Relaxed structures from a DFT study of these cases:
- an O vacancy with added N near the interface of amorphous Al2O3 on amorphous InGaZnO4
- an O vacancy near the interface of amorphous Al2O3 on amorphous InGaZnO4

They can include metastable forms and reference structures, such as a clean host or a free molecule. Learned potentials proposed many of the starting structures, and made any amorphous part.

A periodic cell (Al52Ga20In20NO157Zn20, charge +1), relaxed in HSE06:
270
Lattice="11 0 0 0 11 0 0 0 25.6374" pbc="T T T"
O 0.365 9.955 0.171
O 7.628 9.522 0.252
Ga 8.342 3.886 0.386
In 2.66 4.013 0.488
Zn 6.954 0.284 0.599
Zn 3.66 0.605 0.596
O 5.794 7.285 0.581
In 3.707 7.619 0.875
O 1.56 7.757 1.018
In 9.475 9.138 1.031
Ga 5.751 5.412 1.068
O 5.912 3.264 1.168
O 9.049 5.409 1.183
O 3.907 5.496 1.226
In 0.046 6.212 1.193
O 3.432 9.857 1.483
O 3.174 2.252 1.612
O 9.139 2.738 1.613
Zn 0.04 2.96 1.616
O 0.481 1.027 1.728
Zn 1.557 9.664 1.773
O 1.009 4.522 2.174
O 5.862 0.33 2.28
O 9.753 7.621 2.533
O 8.904 10.61 2.495
Ga 5.861 2.143 2.554
O 6.428 5.623 2.857
Zn 8.52 5.898 3.018
O 4.373 7.77 2.988
Ga 10.47 0.333 3.082
Ga 2.924 2.051 3.401
In 4.364 9.923 3.371
Zn 8.893 2.896 3.517
O 0.525 9.77 3.465
O 1.119 6.759 3.658
O 7.214 2.068 3.814
O 4.671 2.704 3.886
Zn 5.072 4.709 3.98
Ga 1.441 4.918 3.957
Ga 10.831 8.049 3.964
O 2.999 0.373 4.08
Zn 2.952 7.176 4.142
In 7.458 10.936 4.119
O 1.736 3.046 4.344
O 9.367 4.557 4.309
In 6.05 7.38 4.267
O 6.087 9.437 4.39
O 10.181 1.487 4.487
O 3.288 5.242 4.554
O 7.944 6.921 4.975
Zn 1.718 10.234 5.022
O 3.037 8.845 5.099
Ga 5.782 2.426 5.497
O 6.234 4.234 5.538
O 8.794 10.086 5.508
Zn 0.169 2.991 5.608
O 10.673 8.143 5.758
O 0.924 4.935 5.869
O 6.673 0.919 5.967
In 8.272 5.028 5.971
O 5.152 6.893 6.141
In 2.857 4.054 6.343
In 9.808 0.562 6.483
O 4.221 2.354 6.597
In 8.678 8.248 6.559
Zn 0.322 6.555 6.705
O 0.851 10.754 6.699
In 3.906 8.33 6.905
O 9.789 2.626 7.04
Zn 2.816 0.971 7.105
O 1.556 2.529 7.119
O 4.2 10.442 7.297
Zn 5.67 5.442 7.406
O 9.423 6.337 7.368
O 1.766 7.718 7.603
In 6.431 10.856 7.691
O 7.465 4.461 7.821
O 7.112 8.849 7.842
Ga 0.831 9.319 7.878
O 4.024 4.527 8.008
O 8.501 0.453 8.174
In 8.122 2.575 8.528
Ga 4.479 2.752 8.553
O 6.128 1.904 8.71
In 0.273 2.983 8.707
O 10.172 9.103 8.696
Zn 8.597 5.548 9.022
O 4.226 8.365 9.01
O 3.366 1.223 9.155
Ga 3.926 10.269 9.179
O 5.931 6.15 9.328
O 2.009 9.812 9.297
O 10.985 1.136 9.615
O 9.519 3.816 9.623
Zn 2.315 7.703 9.568
In 6.305 8.182 9.667
O 5.726 10.415 9.816
O 1.665 3.804 9.985
In 9.402 10.933 10.031
Zn 1.682 0.508 10.145
Ga 10.005 7.936 10.174
O 8.363 7.056 10.266
O 4.544 3.466 10.38
Ga 4.71 5.322 10.389
O 0.548 7.007 10.401
Zn 6.192 1.27 10.642
O 8.144 1.531 10.623
O 3.204 6.461 10.788
Ga 2.905 2.941 11.133
In 1.3 5.344 11.412
O 9.787 9.368 11.391
In 9.32 2.949 11.648
O 2.195 1.371 11.763
O 3.267 9.362 11.793
Zn 7.519 6.21 12.022
O 5.798 8.537 11.984
O 5.367 5.951 12.093
Ga 4.188 7.542 12.051
O 5.231 1.246 12.311
O 10.832 4.21 12.328
O 7.972 4.387 12.322
O 2.781 4.219 12.43
Zn 4.904 10.357 12.445
O 10.189 1.221 12.75
Ga 1.004 1.209 13.137
Ga 2.05 9.019 13.143
O 8.173 7.707 13.194
Ga 9.698 8.787 13.174
Zn 4.272 4.81 13.376
O 0.44 8.039 13.481
O 3.166 7.577 13.609
Ga 6.609 8.455 13.808
Ga 5.877 1.98 13.856
O 7.717 2.153 13.889
Al 7.805 3.99 14.038
O 1.534 10.599 13.952
Al 0.087 4.024 14.057
O 6.186 10.213 14.121
O 5.774 3.823 14.161
O 0.993 2.544 14.345
O 1.131 5.379 14.4
O 9.403 9.827 14.623
In 9.25 0.962 14.72
O 9.486 3.887 14.796
O 7.414 5.503 14.898
Al 0.613 6.96 14.954
O 5.581 7.683 15.145
O 4.021 5.637 15.22
Al 3.702 7.505 15.361
O 5.23 1.341 15.509
Al 5.726 5.195 15.624
O 3.274 9.312 15.64
O 10.037 7.185 15.696
Al 1.868 10.379 15.737
Al 6.182 10.843 15.774
O 2.943 3.31 15.897
Al 2.311 4.99 15.925
Al 8.383 6.42 16.135
O 2 6.956 16.056
O 7.85 0.223 16.215
Al 1.251 2.4 16.156
Al 9.614 8.91 16.221
O 2.235 0.957 16.322
O 10.382 1.779 16.305
O 7.932 8.167 16.435
O 0.357 9.606 16.353
O 0.541 4.073 16.516
Al 4.394 2.589 16.552
Al 9.721 3.519 16.663
O 5.583 3.862 16.866
Al 6.178 7.873 16.968
O 5.586 9.752 17.044
O 7.992 2.876 17.056
O 6.534 6.091 17.061
O 8.866 5.102 17.232
O 4.102 7.56 17.258
Al 3.873 9.327 17.433
Al 7.954 1.255 17.631
Al 7.141 4.379 17.647
O 2.457 5.098 17.742
O 2.417 10.206 17.861
Al 2.6 6.802 18.037
Al 0.782 9.484 18.087
O 4.122 1.854 18.175
O 1.313 2.297 18.196
Al 2.544 0.993 18.298
O 6.492 0.759 18.435
Al 1.014 4.22 18.418
O 9.974 8.934 18.352
O 1.261 7.865 18.544
O 10.139 3.386 18.566
O 9.151 0.875 18.834
O 6.315 8.154 18.796
O 0.021 5.63 18.878
Al 10.714 1.764 18.975
Al 6.099 10.066 19.135
Al 9.313 4.93 19.195
Al 10.594 7.303 19.156
O 0.306 10.847 19.169
O 8.88 6.721 19.29
O 4.294 9.292 19.265
O 7.401 4.527 19.384
Al 5.308 1.566 19.471
Al 9.509 10.286 19.558
O 3.437 6.596 19.666
Al 7.391 7.26 19.853
O 2.717 0.663 20.104
Al 4.762 7.679 20.074
N 7.731 9.904 20.089
O 1.815 4.171 20.238
O 5.259 0.124 20.457
O 6.005 6.419 20.546
O 6.064 2.72 20.587
O 0.319 1.829 20.661
Al 1.114 0.141 20.771
Al 6.196 4.639 20.799
Al 2.924 5.418 20.846
O 9.712 4.691 20.948
O 10.83 7.446 20.926
Al 3.703 10.197 20.857
O 7.627 8.637 20.971
O 1.949 9.482 20.957
O 9.895 10.457 21.372
Al 1.3 3.006 21.453
O 4.34 4.537 21.539
O 4.312 8.496 21.631
Al 0.008 5.735 21.689
Al 1.272 8.087 21.718
O 1.81 6.363 21.9
Al 6.817 1.9 21.983
Al 8.19 10.004 21.961
O 7.203 4.859 22.347
O 8.443 2.476 22.395
O 2.676 2.46 22.506
Al 8.919 4.329 22.477
O 1.042 0.272 22.568
O 0.494 4.06 22.619
O 6.991 0.206 22.663
O 3.915 10.936 22.686
Al 4.138 3.397 22.897
O 9.831 6.002 23.059
Al 10.601 10.291 23.067
Al 2.525 0.823 23.248
O 5.668 2.513 23.154
Al 4.306 8.029 23.349
O 0.585 8.715 23.267
O 9.062 9.254 23.346
O 5.04 6.491 23.576
Al 5.431 10.879 23.578
Al 6.589 5.817 23.717
Al 9.366 7.533 23.802
Al 8.921 1.949 24.027
O 5.535 9.184 24.074
O 7.66 7.167 24.171
O 10.122 0.692 24.286
O 9.428 3.709 24.323
Al 0.225 4.054 24.337
O 2.927 8.179 24.497
O 4.1 3.521 24.666
O 2.229 0.615 24.929
Al 5.773 2.716 25.019
Al 1.137 8.396 24.96
O 5.3 0.834 25.111
O 6.747 4.69 25.132
Al 6.666 8.298 25.105
O 7.574 2.027 25.166
O 1.106 5.259 25.217
O 10.328 7.663 25.303
O 0.705 2.685 25.35
Al 0.564 0.832 25.525

A periodic cell (Al52Ga20In20NO157Zn20, net moment 1 μB), relaxed in HSE06:
270
Lattice="11 0 0 0 11 0 0 0 25.6374" pbc="T T T"
O 7.57 9.46 0.221
O 0.252 9.896 0.223
Ga 8.299 3.748 0.308
In 2.576 3.95 0.5
Zn 6.906 0.224 0.655
Zn 3.525 0.546 0.669
O 5.695 7.193 0.657
In 9.4 9.063 1.048
Ga 5.68 5.307 1.075
O 8.977 5.321 1.085
In 10.95 6.123 1.149
In 3.569 7.516 1.065
O 1.383 7.703 1.113
O 5.829 3.217 1.178
O 3.828 5.396 1.289
O 3.043 2.204 1.643
O 9.076 2.677 1.616
Zn 10.987 2.871 1.616
O 3.33 9.808 1.584
O 0.378 0.939 1.72
Zn 1.451 9.636 1.817
O 0.916 4.461 2.185
O 5.81 0.279 2.326
O 9.654 7.524 2.52
O 8.802 10.549 2.487
Ga 5.812 2.099 2.571
O 6.373 5.559 2.862
Zn 8.438 5.791 2.939
Ga 10.367 0.277 3.089
O 4.284 7.698 3.074
Ga 2.845 2.011 3.443
Zn 8.855 2.847 3.526
O 0.41 9.711 3.492
In 4.265 9.871 3.465
O 1.066 6.702 3.707
O 7.164 2.042 3.821
O 4.602 2.654 3.885
Ga 10.748 7.962 3.949
Zn 4.997 4.663 3.987
Ga 1.35 4.86 3.971
O 2.902 0.338 4.137
In 7.378 10.898 4.134
O 9.301 4.54 4.267
Zn 2.882 7.104 4.273
In 6.008 7.322 4.285
O 1.639 2.995 4.371
O 6.022 9.379 4.407
O 10.115 1.441 4.489
O 3.211 5.168 4.57
O 7.886 6.893 5.005
Zn 1.605 10.166 5.042
O 2.966 8.817 5.136
Ga 5.704 2.395 5.511
O 6.171 4.198 5.534
O 8.742 10.065 5.51
Zn 0.133 2.947 5.685
O 10.618 8.103 5.742
O 6.572 0.867 5.945
O 0.858 4.905 5.894
In 8.244 5 5.959
O 5.052 6.833 6.123
In 2.789 4.034 6.385
In 9.768 0.53 6.497
O 4.14 2.321 6.592
In 8.644 8.219 6.563
Zn 0.276 6.539 6.726
O 0.816 10.727 6.736
In 3.87 8.293 6.938
O 9.737 2.59 7.045
Zn 2.75 0.934 7.12
O 1.498 2.53 7.199
O 4.157 10.388 7.303
Zn 5.636 5.391 7.383
O 9.385 6.307 7.37
O 1.724 7.694 7.626
In 6.378 10.815 7.678
O 7.437 4.426 7.79
O 7.062 8.809 7.81
Ga 0.819 9.309 7.943
O 3.994 4.493 8.011
O 8.445 0.415 8.165
In 8.095 2.553 8.521
Ga 4.42 2.715 8.565
O 6.089 1.886 8.664
O 10.143 9.069 8.697
In 0.246 3.019 8.823
Zn 8.556 5.514 9.019
O 4.206 8.32 9.029
O 3.346 1.164 9.118
Ga 3.895 10.214 9.197
O 5.93 6.108 9.275
O 1.987 9.77 9.361
O 10.972 1.099 9.573
O 9.442 3.793 9.644
Zn 2.257 7.588 9.588
In 6.306 8.135 9.647
O 5.71 10.374 9.79
O 1.658 3.915 10.024
In 9.379 10.918 10.007
Zn 1.681 0.517 10.144
O 8.334 7.056 10.242
Ga 9.99 7.915 10.195
O 4.514 3.438 10.379
Ga 4.708 5.294 10.364
O 0.492 6.933 10.426
Zn 6.146 1.23 10.562
O 8.097 1.497 10.6
O 3.231 6.425 10.767
Ga 2.862 3.041 11.191
O 9.739 9.377 11.358
In 1.184 5.331 11.629
O 2.181 1.433 11.716
In 9.197 2.838 11.747
O 3.399 9.351 11.853
O 5.452 5.926 12.03
Zn 7.554 6.269 11.988
Ga 4.238 7.511 11.987
O 5.909 8.477 11.966
O 5.265 1.205 12.247
O 10.946 3.689 12.278
O 8.12 4.51 12.41
Zn 5.004 10.32 12.426
O 2.834 4.269 12.527
O 10.129 1.078 12.809
Ga 0.951 1.278 13.061
O 8.311 7.748 13.245
Ga 9.799 8.946 13.168
Ga 2.296 9.097 13.333
Zn 4.359 4.896 13.436
O 3.275 7.346 13.518
O 0.551 8.277 13.451
Ga 5.942 2.028 13.704
O 0.582 5.618 13.672
O 7.792 2.174 13.798
Ga 6.698 8.428 13.78
O 1.566 10.754 13.893
O 5.877 3.832 14.03
Al 0.061 3.996 14.066
Al 7.761 4.046 14.072
O 6.258 10.177 14.086
O 1.013 2.534 14.35
Al 0.65 6.987 14.685
O 9.508 9.921 14.679
In 9.309 1.048 14.809
O 9.449 3.811 14.857
O 7.48 5.568 15.048
O 3.141 9.232 15.105
O 5.746 7.593 15.226
Al 3.659 7.502 15.329
O 5.315 1.439 15.383
O 4.136 5.69 15.354
Al 1.976 10.448 15.622
O 10.222 7.236 15.665
Al 6.19 10.924 15.684
O 3.081 3.401 15.846
Al 5.838 5.666 15.823
O 1.993 6.772 15.76
Al 1.415 2.523 16.095
O 0.68 4.263 16.129
Al 2.465 5.047 16.099
Al 8.649 6.487 16.063
O 7.82 0.321 16.238
Al 9.858 8.965 16.175
O 2.257 0.997 16.314
O 0.536 9.649 16.348
Al 4.602 2.755 16.418
O 8.184 8.227 16.381
O 10.538 1.869 16.471
Al 9.83 3.571 16.673
O 5.757 4.084 16.777
O 5.545 9.74 16.804
Al 6.506 8.19 16.929
O 8.936 5.139 17.206
O 8.086 2.813 17.254
O 3.97 7.66 17.298
O 6.651 6.361 17.367
Al 7.286 4.327 17.624
O 2.767 10.18 17.721
Al 7.894 1.161 17.786
O 4.286 1.952 17.942
O 2.534 5.206 17.87
Al 4.209 9.299 17.855
Al 1.045 9.577 18.048
Al 2.648 1.058 18.144
O 1.541 2.565 18.068
Al 2.746 6.869 18.337
O 10.189 9.063 18.408
O 10.327 3.509 18.505
O 6.457 0.571 18.637
Al 10.891 1.786 18.637
Al 1.148 4.301 18.62
O 1.392 7.95 18.572
O 6.684 8.465 18.715
O 0.847 0.174 18.826
O 9.328 0.813 18.751
O 0.117 5.745 18.87
Al 7.198 6.77 19.148
Al 9.455 5.05 19.2
Al 10.703 7.426 19.24
O 7.466 4.743 19.336
O 8.941 6.842 19.314
Al 5.103 1.536 19.481
O 4.548 9.355 19.645
Al 9.561 10.266 19.573
Al 6.34 9.996 19.743
O 3.325 0.898 19.897
O 3.467 6.737 19.948
O 1.864 4.246 20.339
O 0.457 1.903 20.438
O 5.95 6.378 20.359
N 8.006 10.087 20.449
O 5.974 2.814 20.468
Al 0.991 0.193 20.71
Al 4.851 7.758 20.75
Al 6.151 4.627 20.801
O 5.559 0.367 20.878
O 9.762 4.717 20.931
O 2.083 9.757 20.854
Al 3.756 10.482 20.948
O 0.108 7.481 20.97
O 10.481 10.329 21.042
Al 2.94 5.474 21.053
Al 1.287 3.001 21.467
O 6.19 8.75 21.5
O 4.361 4.577 21.65
Al 6.579 1.673 21.831
Al 0.044 5.79 21.789
Al 1.661 8.169 21.761
O 3.608 8.223 22.01
O 1.807 6.278 22.142
O 8.251 2.343 22.248
Al 7.567 9.612 22.167
O 7.185 4.853 22.312
Al 8.876 4.205 22.388
O 0.985 0.462 22.524
O 2.673 2.459 22.507
O 0.411 3.967 22.626
Al 10.597 10.225 22.843
O 3.855 10.938 22.756
Al 4.125 3.371 22.925
O 6.967 0.112 23.012
O 9.053 9.078 23.011
O 5.593 2.404 23.135
O 9.779 5.946 23.07
Al 2.449 0.851 23.301
O 0.755 8.843 23.262
O 5.032 6.445 23.629
Al 4.144 7.908 23.635
Al 6.579 5.754 23.72
Al 5.332 10.835 23.738
Al 9.277 7.46 23.762
Al 8.693 1.726 23.866
O 9.981 0.527 24.163
O 9.303 3.545 24.2
O 7.581 7.158 24.198
Al 0.094 3.912 24.321
O 5.354 9.13 24.252
O 4.048 3.474 24.69
O 2.824 8.047 24.762
O 2.125 0.521 24.957
Al 5.705 2.646 25.027
Al 1.034 8.386 25.001
O 6.687 4.609 25.113
O 5.18 0.812 25.223
O 7.495 1.955 25.177
O 0.993 5.11 25.218
O 10.265 7.646 25.225
Al 6.548 8.212 25.192
O 0.554 2.55 25.328
Al 0.415 0.726 25.483

A periodic cell (Al52Ga20In20NO157Zn20, charge -1), relaxed in HSE06:
270
Lattice="11 0 0 0 11 0 0 0 25.6374" pbc="T T T"
Ga 8.362 3.736 0.226
O 7.594 9.447 0.239
O 0.277 9.9 0.261
In 2.649 3.945 0.401
O 5.715 7.224 0.591
Zn 6.837 0.151 0.676
Zn 3.501 0.541 0.656
Ga 5.727 5.329 1.03
In 3.616 7.528 1.033
O 9.003 5.324 1.052
In 10.976 6.126 1.119
O 1.434 7.694 1.101
In 9.419 9.064 1.058
O 5.828 3.223 1.172
O 3.871 5.398 1.229
O 3.039 2.231 1.608
O 9.094 2.699 1.602
Zn 0.012 2.9 1.586
O 3.347 9.819 1.597
O 0.381 0.965 1.723
Zn 1.472 9.621 1.833
O 0.9 4.491 2.2
O 5.83 0.278 2.386
O 9.667 7.524 2.532
O 8.816 10.543 2.517
Ga 5.846 2.112 2.563
O 6.397 5.587 2.836
Zn 8.463 5.775 2.887
Ga 10.378 0.297 3.084
O 4.319 7.706 3.059
Ga 2.856 2.038 3.409
Zn 8.868 2.869 3.496
O 0.418 9.724 3.497
In 4.287 9.888 3.469
O 1.087 6.737 3.73
O 7.181 2.065 3.831
O 4.615 2.671 3.863
Zn 5.01 4.68 3.945
Ga 1.36 4.887 3.958
Ga 10.75 7.976 3.96
O 2.914 0.366 4.115
In 7.388 10.908 4.145
O 9.291 4.559 4.266
Zn 2.908 7.127 4.252
In 6.027 7.334 4.289
O 1.674 3.018 4.375
O 6.028 9.389 4.444
O 10.131 1.459 4.493
O 3.228 5.188 4.547
Zn 1.624 10.195 5.022
O 7.885 6.923 5.051
O 2.985 8.843 5.121
Ga 5.708 2.413 5.494
O 6.163 4.219 5.519
O 8.743 10.082 5.536
Zn 0.13 2.965 5.662
O 10.623 8.119 5.755
O 0.861 4.913 5.877
O 6.575 0.888 5.95
In 8.231 5.021 5.953
O 5.052 6.846 6.127
In 2.795 4.026 6.343
In 9.777 0.551 6.498
O 4.142 2.319 6.579
In 8.656 8.239 6.597
Zn 0.28 6.54 6.714
O 0.83 10.741 6.722
In 3.869 8.306 6.931
O 9.735 2.609 7.044
Zn 2.737 0.945 7.11
O 1.491 2.539 7.183
O 4.154 10.401 7.299
Zn 5.619 5.404 7.388
O 9.398 6.307 7.381
O 1.734 7.7 7.608
In 6.37 10.828 7.678
O 7.423 4.442 7.786
O 7.059 8.826 7.835
Ga 0.816 9.309 7.91
O 3.975 4.493 7.989
O 8.436 0.434 8.162
In 8.08 2.567 8.515
Ga 4.405 2.725 8.555
O 10.129 9.061 8.644
O 6.075 1.899 8.667
In 0.237 3.02 8.807
Zn 8.559 5.511 9.017
O 4.192 8.336 9.028
O 3.326 1.173 9.114
Ga 3.881 10.23 9.189
O 5.895 6.113 9.289
O 1.97 9.773 9.347
O 10.964 1.091 9.543
O 9.433 3.792 9.639
Zn 2.248 7.603 9.579
In 6.28 8.141 9.657
O 5.69 10.393 9.794
O 1.652 3.893 10.021
In 9.36 10.937 9.998
Zn 1.662 0.513 10.147
Ga 9.975 7.908 10.141
O 8.317 7.056 10.229
O 4.497 3.439 10.372
Ga 4.686 5.296 10.392
O 0.474 6.926 10.386
Zn 6.127 1.246 10.57
O 8.08 1.507 10.603
O 3.207 6.44 10.772
Ga 2.851 3.021 11.199
O 9.728 9.372 11.306
In 1.173 5.324 11.602
O 2.165 1.413 11.727
In 9.18 2.845 11.76
O 3.364 9.369 11.876
O 5.426 5.936 12.046
Zn 7.524 6.274 11.983
Ga 4.207 7.523 12.002
O 5.876 8.489 11.968
O 5.247 1.213 12.258
O 10.927 3.701 12.267
O 8.082 4.513 12.401
Zn 4.976 10.33 12.435
O 2.839 4.276 12.507
O 10.121 1.087 12.805
Ga 0.944 1.258 13.091
Ga 9.775 8.934 13.106
O 8.272 7.759 13.217
O 0.529 8.287 13.423
Ga 2.276 9.122 13.368
Zn 4.338 4.898 13.468
O 3.258 7.359 13.537
O 0.58 5.625 13.626
Ga 5.921 2.024 13.728
O 7.773 2.179 13.796
Ga 6.663 8.432 13.793
O 5.855 3.825 14.03
O 1.52 10.748 13.967
Al 0.058 4.009 14.063
Al 7.73 4.058 14.07
O 6.211 10.18 14.104
O 1.039 2.56 14.324
Al 0.641 6.982 14.643
O 9.464 9.933 14.592
In 9.283 1.062 14.809
O 9.428 3.845 14.832
O 7.439 5.578 15.052
O 3.096 9.224 15.135
O 5.735 7.602 15.251
O 5.297 1.448 15.415
O 4.119 5.697 15.373
Al 3.63 7.502 15.358
O 10.187 7.234 15.581
O 1.958 6.771 15.742
Al 1.936 10.419 15.726
Al 6.154 10.92 15.713
O 3.066 3.415 15.863
Al 5.816 5.702 15.87
Al 8.637 6.478 16.044
Al 9.812 8.966 16.041
Al 1.396 2.534 16.084
O 0.656 4.283 16.074
Al 2.43 5.056 16.111
O 7.8 0.299 16.231
O 2.221 1.004 16.329
O 10.526 1.898 16.407
O 8.188 8.231 16.369
O 0.423 9.651 16.413
Al 4.578 2.766 16.459
Al 9.815 3.586 16.658
O 5.741 4.105 16.808
O 5.514 9.719 16.822
Al 6.529 8.221 16.977
O 8.07 2.8 17.211
O 8.92 5.148 17.192
O 3.928 7.645 17.315
O 6.641 6.399 17.403
Al 7.295 4.308 17.63
O 2.69 10.136 17.679
Al 7.86 1.152 17.784
O 2.488 5.221 17.877
Al 4.159 9.293 17.865
O 4.23 1.958 17.97
O 1.506 2.593 18.062
Al 0.917 9.572 18.137
Al 2.586 1.045 18.162
Al 2.718 6.871 18.389
O 10.3 3.516 18.499
O 6.399 0.554 18.605
O 1.344 7.934 18.59
O 9.339 0.829 18.681
Al 10.876 1.799 18.655
Al 1.146 4.304 18.677
O 6.811 8.512 18.749
O 10.152 9.117 18.676
O 0.873 0.225 18.819
O 0.11 5.731 18.974
Al 7.215 6.782 19.178
O 7.494 4.692 19.342
Al 9.456 5.019 19.282
Al 10.671 7.443 19.34
O 8.941 6.8 19.386
Al 5.05 1.469 19.492
O 4.555 9.284 19.622
Al 9.38 10.393 19.737
Al 6.397 9.978 19.84
O 3.28 0.833 19.892
O 3.492 6.694 19.974
O 6.073 2.688 20.429
O 1.92 4.209 20.357
O 5.971 6.327 20.36
O 0.437 1.911 20.45
Al 0.975 0.186 20.707
Al 4.895 7.732 20.745
N 7.883 10.685 20.681
Al 6.203 4.534 20.788
O 2.035 9.721 20.834
O 5.434 0.268 20.907
O 9.761 4.654 21.008
O 0.123 7.44 21.048
Al 3.729 10.39 20.973
Al 3.008 5.419 21.092
O 10.474 10.323 21.073
O 6.302 8.726 21.417
Al 6.914 1.323 21.491
Al 1.321 2.968 21.482
O 4.441 4.458 21.627
Al 0.093 5.745 21.844
Al 1.674 8.145 21.774
O 3.659 8.317 21.964
Al 7.646 9.623 22.138
O 1.889 6.273 22.155
O 8.312 2.269 22.264
O 7.191 4.785 22.324
Al 8.856 4.063 22.429
O 0.968 0.463 22.525
O 2.709 2.388 22.477
O 0.514 3.976 22.641
Al 4.246 3.162 22.831
O 3.811 10.88 22.794
Al 10.616 10.203 22.852
O 9.105 9.032 22.974
O 5.604 2.043 23.099
O 9.896 5.958 23.136
O 7.16 0.075 23.182
Al 2.432 0.81 23.305
O 0.801 8.851 23.281
O 5.093 6.573 23.53
Al 4.208 8.054 23.603
Al 5.374 0.079 23.654
Al 6.591 5.772 23.684
Al 8.468 1.363 23.798
Al 9.327 7.446 23.769
O 9.956 0.441 24.187
O 9.315 3.636 24.197
O 7.621 7.157 24.177
O 5.432 9.26 24.183
Al 0.085 3.937 24.311
O 4.142 3.436 24.592
O 2.885 8.114 24.749
O 2.099 0.526 24.966
Al 5.741 2.611 25.04
Al 1.079 8.41 25.009
O 6.69 4.623 25.089
Al 6.568 8.252 25.112
O 7.504 1.949 25.185
O 1.048 5.096 25.218
O 10.298 7.668 25.247
O 5.186 0.813 25.301
O 0.538 2.554 25.308
Al 0.387 0.734 25.481
